Relaxed structures: P63mc AlN(11-20) on Cmcm Ta3N5(110)

2 cells of AlN(11-20) on 1 of Ta3N5(110), with [1-100] along [1-10]; the film is strained by +3.3% and +1.9% in the plane and −1.1% along its normal. The learned potential PET-MAD placed the film on the substrate, for up to three pairs of terminations. DFT then relaxed up to 6 Å on each side of the interface, with the rest of the substrate held and the rest of the film rigid, and the same atoms of each slab alone.

The interface (48 Al, 118 N and 42 Ta atoms), relaxed in r2SCAN+rVV10:
208
Lattice="5.4743 0 0 0 10.272 0 0 0 56" pbc="T T F"
N 0.017 5.902 6.949
N 0.022 9.509 6.951
N 0.725 2.568 7.252
Ta 0.86 7.705 7.485
Ta 1.366 0.642 7.67
Ta 1.364 4.5 7.67
N 2.422 6.398 7.792
N 2.427 9.009 7.787
N 3.303 3.927 8.147
N 3.302 1.212 8.152
Ta 4.069 5.758 8.428
Ta 4.071 9.65 8.43
Ta 4.644 2.568 8.705
N 5.16 7.705 8.976
N 0.367 0.751 9.238
N 0.366 4.384 9.237
N 3.914 5.898 10.543
N 3.913 9.512 10.542
N 4.569 2.568 10.799
Ta 4.955 7.702 11.002
Ta 0.092 0.607 11.23
Ta 0.092 4.526 11.23
N 0.919 6.36 11.583
N 0.922 9.046 11.584
N 1.83 1.224 11.85
N 1.83 3.912 11.85
Ta 2.659 5.753 12.164
Ta 2.659 9.655 12.164
Ta 3.265 2.568 12.393
N 3.649 7.704 12.538
N 4.333 0.757 12.797
N 4.333 4.379 12.797
N 2.53 5.893 14.186
N 2.53 9.515 14.186
N 3.214 2.568 14.445
Ta 3.597 7.704 14.59
Ta 4.203 0.617 14.819
Ta 4.203 4.519 14.819
N 5.033 6.36 15.133
N 5.033 9.048 15.133
N 0.459 1.224 15.474
N 0.459 3.912 15.474
Ta 1.289 5.753 15.787
Ta 1.289 9.655 15.787
Ta 1.895 2.568 16.017
N 2.278 7.704 16.162
N 2.962 0.757 16.421
N 2.962 4.379 16.421
N 1.159 5.893 17.809
N 1.159 9.515 17.809
N 1.843 2.568 18.068
Ta 2.226 7.704 18.213
Ta 2.832 0.617 18.442
Ta 2.832 4.519 18.442
N 3.662 6.36 18.756
N 3.662 9.048 18.756
N 4.563 1.224 19.097
N 4.563 3.912 19.097
Ta 5.392 5.753 19.411
Ta 5.392 9.655 19.411
Ta 0.524 2.568 19.64
N 0.907 7.704 19.785
N 1.591 0.757 20.044
N 1.591 4.379 20.044
N 5.263 5.893 21.433
N 5.263 9.515 21.433
N 0.472 2.568 21.692
Ta 0.856 7.704 21.837
Ta 1.462 0.617 22.066
Ta 1.462 4.519 22.066
N 2.291 6.36 22.38
N 2.291 9.048 22.38
N 3.192 1.224 22.721
N 3.192 3.912 22.721
Ta 4.021 5.753 23.034
Ta 4.021 9.655 23.034
Ta 4.627 2.568 23.264
N 5.011 7.704 23.409
N 0.221 0.757 23.667
N 0.221 4.379 23.667
N 3.892 5.893 25.056
N 3.892 9.515 25.056
N 4.576 2.568 25.315
Ta 4.959 7.704 25.46
Ta 0.091 0.617 25.689
Ta 0.091 4.519 25.689
N 0.926 6.353 25.98
N 0.931 9.057 26
N 1.811 1.231 26.373
N 1.803 3.906 26.379
Ta 2.626 5.725 26.684
Ta 2.634 9.682 26.717
Ta 3.274 2.55 26.869
N 3.702 7.718 27.028
N 4.327 0.778 27.305
N 4.297 4.351 27.262
N 2.46 6.025 28.667
N 2.462 9.406 28.712
Ta 3.61 7.694 28.937
N 3.196 2.525 28.96
Ta 4.328 4.573 29.258
Ta 4.316 0.59 29.36
N 5.066 6.356 29.432
N 5.09 9.095 29.432
N 0.512 3.851 29.912
N 0.441 1.379 30.264
Ta 1.27 5.696 30.38
Ta 1.253 9.541 30.47
Ta 2.259 2.563 30.577
N 2.969 4.555 30.812
N 2.999 0.469 30.924
N 1.419 7.672 30.974
Al 5.423 1.718 32.198
N 3.794 2.625 32.275
N 0.259 5.363 32.278
N 0.24 10.13 32.349
Al 3.996 4.532 32.367
Al 0.194 7.269 32.439
N 3.944 7.814 32.366
Al 3.876 9.629 32.353
N 1.068 2.583 33.585
Al 1.167 4.575 33.733
Al 2.893 1.948 33.776
N 2.974 5.173 33.808
Al 2.996 7.123 33.783
N 2.943 0.042 33.858
N 1.211 7.742 33.932
Al 1.172 9.631 33.886
Al 0.183 1.969 35.282
N 3.848 2.595 35.308
Al 3.877 4.533 35.342
N 0.225 5.128 35.316
N 0.209 0.046 35.361
Al 0.232 7.08 35.381
N 3.911 7.716 35.377
Al 3.889 9.648 35.362
N 1.136 2.584 36.827
N 2.947 0.021 36.883
Al 2.95 1.952 36.861
Al 1.142 4.518 36.861
N 2.947 5.149 36.875
Al 2.958 7.09 36.877
N 1.157 7.724 36.901
Al 1.143 9.663 36.884
N 0.21 0.017 38.405
Al 0.217 1.954 38.405
N 3.884 2.583 38.405
Al 3.877 4.521 38.406
N 0.21 5.153 38.405
Al 0.217 7.09 38.405
N 3.884 7.719 38.405
Al 3.877 9.657 38.406
N 2.947 0.017 39.939
Al 2.954 1.954 39.939
N 1.147 2.583 39.939
Al 1.14 4.521 39.939
N 2.947 5.153 39.939
Al 2.954 7.09 39.939
N 1.147 7.719 39.939
Al 1.14 9.657 39.939
N 0.21 0.017 41.473
Al 0.217 1.954 41.472
N 3.884 2.583 41.473
Al 3.877 4.521 41.473
N 0.21 5.153 41.473
Al 0.217 7.09 41.472
N 3.884 7.719 41.473
Al 3.877 9.657 41.473
N 2.947 0.017 43.007
Al 2.954 1.954 43.006
N 1.147 2.583 43.006
Al 1.14 4.521 43.007
N 2.947 5.153 43.007
Al 2.954 7.09 43.006
N 1.147 7.719 43.006
Al 1.14 9.657 43.007
N 0.208 0.018 44.537
Al 0.216 1.953 44.536
N 3.886 2.586 44.538
Al 3.878 4.521 44.536
N 0.208 5.154 44.537
Al 0.216 7.089 44.536
N 3.886 7.722 44.538
Al 3.878 9.657 44.536
N 2.955 0.014 46.069
Al 2.95 1.955 46.05
N 1.138 2.584 46.068
Al 1.142 4.524 46.05
N 2.955 5.15 46.069
Al 2.95 7.091 46.05
N 1.138 7.72 46.068
Al 1.142 9.66 46.05
N 0.205 0.03 47.62
N 3.887 2.599 47.62
N 0.205 5.166 47.62
N 3.887 7.735 47.62
Al 0.203 1.966 47.652
Al 3.889 4.534 47.653
Al 0.203 7.102 47.652
Al 3.889 9.67 47.653
Al 2.772 1.852 48.917
Al 1.319 4.42 48.917
Al 2.772 6.988 48.917
Al 1.319 9.556 48.917
N 2.92 0.08 49.078
N 1.171 2.648 49.077
N 2.92 5.216 49.078
N 1.171 7.784 49.077

The strained slab of P63mc AlN(11-20) alone (48 Al and 48 N atoms), relaxed in r2SCAN+rVV10:
96
Lattice="5.4743 0 0 0 10.272 0 0 0 30.24" pbc="T T F"
N 0.188 0.067 6.736
N 3.917 2.635 6.736
N 0.188 5.204 6.736
N 3.916 7.771 6.736
Al 0.047 1.843 6.898
Al 4.058 4.411 6.898
Al 0.046 6.979 6.898
Al 4.058 9.547 6.898
N 2.949 0.021 8.204
Al 2.949 1.958 8.166
N 1.156 2.589 8.203
Al 1.156 4.526 8.166
N 2.949 5.157 8.204
Al 2.949 7.093 8.166
N 1.156 7.725 8.203
Al 1.156 9.662 8.166
N 0.223 0.005 9.754
Al 0.22 1.946 9.767
N 3.882 2.573 9.754
Al 3.885 4.514 9.767
N 0.223 5.141 9.754
Al 0.22 7.082 9.767
N 3.882 7.709 9.754
Al 3.885 9.649 9.767
N 2.951 0.009 11.288
Al 2.96 1.945 11.283
N 1.155 2.577 11.287
Al 1.145 4.513 11.284
N 2.951 5.145 11.288
Al 2.96 7.081 11.283
N 1.155 7.713 11.287
Al 1.145 9.649 11.284
N 0.216 0.008 12.82
Al 0.223 1.946 12.819
N 3.889 2.575 12.819
Al 3.883 4.513 12.82
N 0.216 5.144 12.82
Al 0.223 7.082 12.819
N 3.889 7.711 12.819
Al 3.883 9.649 12.82
N 2.953 0.008 14.353
Al 2.96 1.946 14.353
N 1.152 2.575 14.353
Al 1.146 4.513 14.353
N 2.953 5.144 14.353
Al 2.96 7.082 14.353
N 1.152 7.711 14.353
Al 1.146 9.649 14.353
N 0.216 0.008 15.887
Al 0.223 1.946 15.887
N 3.889 2.575 15.887
Al 3.883 4.513 15.887
N 0.216 5.144 15.887
Al 0.223 7.082 15.887
N 3.889 7.711 15.887
Al 3.883 9.649 15.887
N 2.953 0.008 17.421
Al 2.96 1.946 17.42
N 1.152 2.575 17.421
Al 1.146 4.513 17.421
N 2.953 5.144 17.421
Al 2.96 7.082 17.42
N 1.152 7.711 17.421
Al 1.146 9.649 17.421
N 0.213 0.009 18.951
Al 0.222 1.945 18.951
N 3.892 2.577 18.952
Al 3.884 4.512 18.95
N 0.213 5.146 18.951
Al 0.222 7.081 18.951
N 3.892 7.713 18.952
Al 3.884 9.648 18.95
N 2.961 0.005 20.483
Al 2.955 1.946 20.465
N 1.144 2.575 20.483
Al 1.148 4.515 20.465
N 2.961 5.141 20.483
Al 2.955 7.082 20.465
N 1.144 7.711 20.483
Al 1.148 9.651 20.465
N 0.211 0.022 22.034
N 3.893 2.59 22.034
N 0.211 5.158 22.034
N 3.893 7.726 22.034
Al 0.209 1.958 22.066
Al 3.895 4.526 22.068
Al 0.209 7.094 22.066
Al 3.895 9.662 22.068
Al 2.778 1.843 23.331
Al 1.324 4.411 23.332
Al 2.778 6.979 23.331
Al 1.324 9.547 23.332
N 2.925 0.072 23.492
N 1.177 2.639 23.491
N 2.925 5.208 23.492
N 1.177 7.776 23.491
